Relaxed structures from a DFT study of rutile TiO2 with 2 Al for Ti and 1 O vacancy in 16 formula units; lowest arrangement found, (101) film at -1% biaxial strain

They can include metastable forms, forms that only their symmetry keeps from distorting, and reference structures, such as a clean host or a free molecule. Many lattices were held, and may come from another functional. Learned potentials proposed many of the starting structures, and made any amorphous part.

A crystal, started in the rutile structure (2 Al, 31 O and 14 Ti atoms), relaxed in PBEsol while clamped as a (101) film:
47
Lattice="4.6422 4.5758 5.914 4.5573 4.5794 -5.8434 -4.5537 4.4923 -5.9144" pbc="T T T"
O 0.851 8.17 -10.254
Ti 2.283 6.791 -7.307
O 0.962 8.261 -7.272
O -3.18 5.856 -5.892
O 1.375 5.913 -5.852
Ti -0.075 4.549 -5.845
O 3.206 7.668 -5.849
Ti 4.614 9.038 -5.809
O 0.982 8.259 -4.468
O 0.882 3.587 -4.406
O -0.91 5.41 -4.402
Ti 2.3 6.79 -4.373
O 5.477 8.192 -4.366
O 3.673 9.996 -4.371
O 3.666 5.425 -4.34
O -1.409 3.128 -2.948
Ti -0.009 4.508 -2.905
O 1.396 5.908 -2.913
O 6.023 6.016 -2.903
O 3.195 7.702 -2.912
Ti 4.591 9.084 -2.869
O 1.52 10.508 -2.893
O 6.008 10.479 -2.877
Ti 4.72 4.722 -2.842
O 3.224 3.24 -2.74
Ti 7.106 7.091 -1.617
O 0.898 3.618 -1.46
O -0.926 5.407 -1.453
O 0.917 8.172 -1.489
Al 2.241 2.244 -1.399
O 3.767 5.505 -1.364
Ti 2.292 6.818 -1.428
O 5.502 8.162 -1.417
O 3.717 9.986 -1.424
Ti 0.075 0.08 0.008
O 3.096 3.097 0.03
Ti 4.346 4.335 0.044
O 1.433 5.896 0.027
O 3.177 7.736 0.025
O 7.724 7.702 0.06
O 3.808 5.522 1.445
Al 2.256 2.239 1.453
Ti 2.317 6.817 1.506
Ti 7.138 7.097 1.746
O 3.261 3.242 2.804
Ti 4.768 4.727 2.928
O 3.736 5.428 4.425

A crystal, started in the rutile structure (2 Al, 31 O and 14 Ti atoms), relaxed in LDA while clamped as a (101) film:
47
Lattice="4.5998 4.5299 5.8768 4.5096 4.533 -5.8032 -4.517 4.4516 -5.8768" pbc="T T T"
O 0.831 8.086 -10.182
O 1.449 10.407 -8.753
Ti 2.251 6.726 -7.267
O 0.951 8.182 -7.22
Ti -0.082 4.506 -5.829
O -3.159 5.798 -5.85
O 1.354 5.852 -5.809
O 3.172 7.59 -5.807
O 0.87 3.547 -4.374
O -0.907 5.361 -4.368
Ti 2.27 6.724 -4.352
O 0.972 8.18 -4.436
O 3.624 5.37 -4.303
O 5.421 8.107 -4.331
O 3.629 9.899 -4.337
O -1.399 3.1 -2.927
Ti -0.015 4.464 -2.909
O 1.376 5.848 -2.89
O 3.159 7.629 -2.889
Ti 4.541 8.994 -2.871
O 1.502 10.407 -2.871
O 5.943 10.372 -2.852
Ti 4.668 4.669 -2.823
O 3.196 3.213 -2.709
Ti 7.036 7.019 -1.602
O 0.901 8.089 -1.477
Al 2.219 2.222 -1.385
O 0.89 3.579 -1.45
O -0.921 5.357 -1.435
Ti 2.268 6.748 -1.427
O 5.446 8.079 -1.399
O 3.674 9.892 -1.41
O 3.73 5.458 -1.35
Ti 0.065 0.07 0.01
O 3.069 3.07 0.033
Ti 4.311 4.3 0.048
Ti 0.052 4.416 0.012
O 1.415 5.835 0.031
O 3.14 7.664 0.028
O 7.655 7.631 0.066
Al 2.236 2.217 1.446
O 3.773 5.475 1.44
Ti 2.293 6.747 1.489
Ti 7.071 7.028 1.743
O 3.236 3.215 2.782
Ti 4.718 4.674 2.916
O 3.698 5.374 4.4
